Relaxed crystal structures

K2BiTi2NbO9 (Pmm2), relaxed in r2SCAN:
{"group": "Pmm2", "cell": {"a": 3.908, "b": 11.726, "c": 4.193}, "sites": [["K", "2g", 0, 0.1711, 0], ["Bi", "1b", 0, 0.5, 0.1066], ["Ti", "2h", 0.5, 0.3293, 0.5186], ["Nb", "1c", 0.5, 0, 0.5197], ["O", "1d", 0.5, 0.5, 0.3968], ["O", "2g", 0, 0.3496, 0.437], ["O", "2h", 0.5, 0.3413, 0.9345], ["O", "2h", 0.5, 0.1696, 0.4708], ["O", "1a", 0, 0, 0.4597], ["O", "1c", 0.5, 0, 0.9559]]}

KBiTi2O6 (Pma2), relaxed in r2SCAN:
{"group": "Pma2", "cell": {"a": 5.454, "b": 10.872, "c": 4.339}, "sites": [["Bi", "2c", 0.25, 0.1395, 0.2], ["K", "2c", 0.25, 0.6183, 0.111], ["Ti", "2c", 0.25, 0.8716, 0.6121], ["Ti", "2c", 0.25, 0.3828, 0.6341], ["O", "2c", 0.25, 0.8754, 1.0125], ["O", "2c", 0.25, 0.3584, 1.0363], ["O", "2a", 0, 0, 0.4904], ["O", "2b", 0, 0.5, 0.5865], ["O", "4d", 0.0115, 0.2415, 0.523]]}

KBiTi2O6 (Pma2), relaxed in MS2:
{"group": "Pma2", "cell": {"a": 5.497, "b": 10.979, "c": 4.121}, "sites": [["Bi", "2c", 0.25, 0.1406, 0.19], ["K", "2c", 0.25, 0.6221, 0.098], ["Ti", "2c", 0.25, 0.8731, 0.6073], ["Ti", "2c", 0.25, 0.3839, 0.6212], ["O", "2c", 0.25, 0.8762, 0.0344], ["O", "2c", 0.25, 0.3603, 0.053], ["O", "2a", 0, 0, 0.5011], ["O", "2b", 0, 0.5, 0.5823], ["O", "4d", 0.0121, 0.2408, 0.5354]]}

KTi2SbO6 (Pma2), relaxed in r2SCAN:
{"group": "Pma2", "cell": {"a": 5.418, "b": 10.734, "c": 4.502}, "sites": [["Sb", "2c", 0.25, 0.1435, 0.245], ["K", "2c", 0.25, 0.6162, 0.1352], ["Ti", "2c", 0.25, 0.8733, 0.6299], ["Ti", "2c", 0.25, 0.3814, 0.6588], ["O", "2c", 0.25, 0.8677, 0.0074], ["O", "2c", 0.25, 0.3539, 0.0418], ["O", "2a", 0, 0, 0.4968], ["O", "2b", 0, 0.5, 0.6088], ["O", "4d", 0.0158, 0.2409, 0.5184]]}

KTi2SbO6 (Pmm2), relaxed in r2SCAN:
{"group": "Pmm2", "cell": {"a": 3.816, "b": 7.636, "c": 4.534}, "sites": [["K", "1a", 0, 0, 0], ["Sb", "1b", 0, 0.5, 0.1285], ["Ti", "2h", 0.5, 0.2424, 0.513], ["O", "1c", 0.5, 0, 0.4462], ["O", "1d", 0.5, 0.5, 0.3528], ["O", "2g", 0, 0.2807, 0.403], ["O", "2h", 0.5, 0.2546, 0.889]]}

KBiTiVO6 (Pma2), relaxed in r2SCAN:
{"group": "Pma2", "cell": {"a": 5.391, "b": 10.704, "c": 4.571}, "sites": [["Bi", "2c", 0.25, 0.1399, 0.215], ["K", "2c", 0.25, 0.6154, 0.1243], ["V", "2c", 0.25, 0.8748, 0.6238], ["Ti", "2c", 0.25, 0.3805, 0.6441], ["O", "2c", 0.25, 0.878, 0.9844], ["O", "2c", 0.25, 0.3553, 0.0233], ["O", "2a", 0, 0, 0.4833], ["O", "2b", 0, 0.5, 0.593], ["O", "4d", 0.0059, 0.241, 0.5119]]}

K3Bi3Ti4V2O18 (P2), relaxed in r2SCAN:
{"group": "P2", "cell": {"a": 8.495, "b": 4.563, "c": 10.723, "beta": 107.98}, "sites": [["Bi", "1a", 0, 0.21, 0], ["Bi", "2e", 0.669, 0.2042, 0.1791], ["K", "2e", 0.3298, 0.1159, 0.3421], ["K", "1b", 0, 0.1135, 0.5], ["V", "2e", 0.3338, 0.6182, 0.0847], ["Ti", "2e", 0.006, 0.6244, 0.2572], ["Ti", "2e", 0.6631, 0.6359, 0.4184], ["O", "2e", 0.3317, 0.9795, 0.0813], ["O", "2e", 0.9843, 0.0035, 0.2362], ["O", "2e", 0.6638, 0.0149, 0.397], ["O", "2e", 0.8252, 0.4741, 0.078], ["O", "2e", 0.5012, 0.5041, 0.2424], ["O", "2e", 0.1626, 0.5859, 0.4192], ["O", "1c", 0.5, 0.4818, 0], ["O", "2e", 0.154, 0.5093, 0.1546], ["O", "2e", 0.8234, 0.5092, 0.3204], ["O", "1d", 0.5, 0.5785, 0.5]]}

K3Bi3Ti4V2O18 (P2), relaxed in r2SCAN:
{"group": "P2", "cell": {"a": 11.35, "b": 4.533, "c": 7.642, "beta": 89.99}, "sites": [["Bi", "1a", 0, 0.21, 0], ["Bi", "2e", 0.3344, 0.2048, -0.0047], ["K", "1b", 0, 0.108, 0.5], ["K", "2e", 0.3332, 0.1086, 0.499], ["V", "2e", 0.1671, 0.6292, 0.2494], ["Ti", "2e", 0.4983, 0.6218, 0.2572], ["Ti", "2e", 0.8343, 0.6203, 0.265], ["O", "2e", 0.1669, 0.9926, 0.2318], ["O", "2e", 0.4994, 0.0033, 0.2325], ["O", "2e", 0.8336, 0.0023, 0.2366], ["O", "2e", 0.1666, 0.4787, 0.0037], ["O", "1c", 0.5, 0.4778, 0], ["O", "2e", 0.1672, 0.5717, 0.4962], ["O", "1d", 0.5, 0.5723, 0.5], ["O", "2e", 0.0018, 0.509, 0.2329], ["O", "2e", 0.3319, 0.5102, 0.2319], ["O", "2e", 0.6662, 0.5126, 0.2313]]}

K3Bi3Ti4V2O18 (Pm), relaxed in r2SCAN:
{"group": "Pm", "cell": {"a": 5.912, "b": 7.623, "c": 8.835, "beta": 98.85}, "sites": [["K", "1a", 0, 0, 0], ["K", "1a", 0.3302, 0, 0.6716], ["K", "1a", 0.6608, 0, 0.3356], ["Bi", "1b", 0.0695, 0.5, 0.0303], ["Bi", "1b", 0.3918, 0.5, 0.7038], ["Bi", "1b", 0.7235, 0.5, 0.3718], ["Ti", "2c", 0.1739, 0.2442, 0.3393], ["Ti", "2c", 0.8373, 0.2438, 0.6749], ["V", "2c", 0.5096, 0.2421, 0.0083], ["O", "1a", 0.1363, 0, 0.3243], ["O", "1a", 0.4679, 0, 0.9874], ["O", "1a", 0.8109, 0, 0.6573], ["O", "1b", 0.0717, 0.5, 0.2888], ["O", "1b", 0.4171, 0.5, 0.9623], ["O", "1b", 0.7407, 0.5, 0.6253], ["O", "2c", 0.0917, 0.2725, 0.8012], ["O", "2c", 0.2655, 0.2662, 0.1357], ["O", "2c", 0.4281, 0.268, 0.4657], ["O", "2c", 0.598, 0.2664, 0.8039], ["O", "2c", 0.7512, 0.2603, 0.1297], ["O", "2c", 0.9322, 0.2704, 0.4701]]}
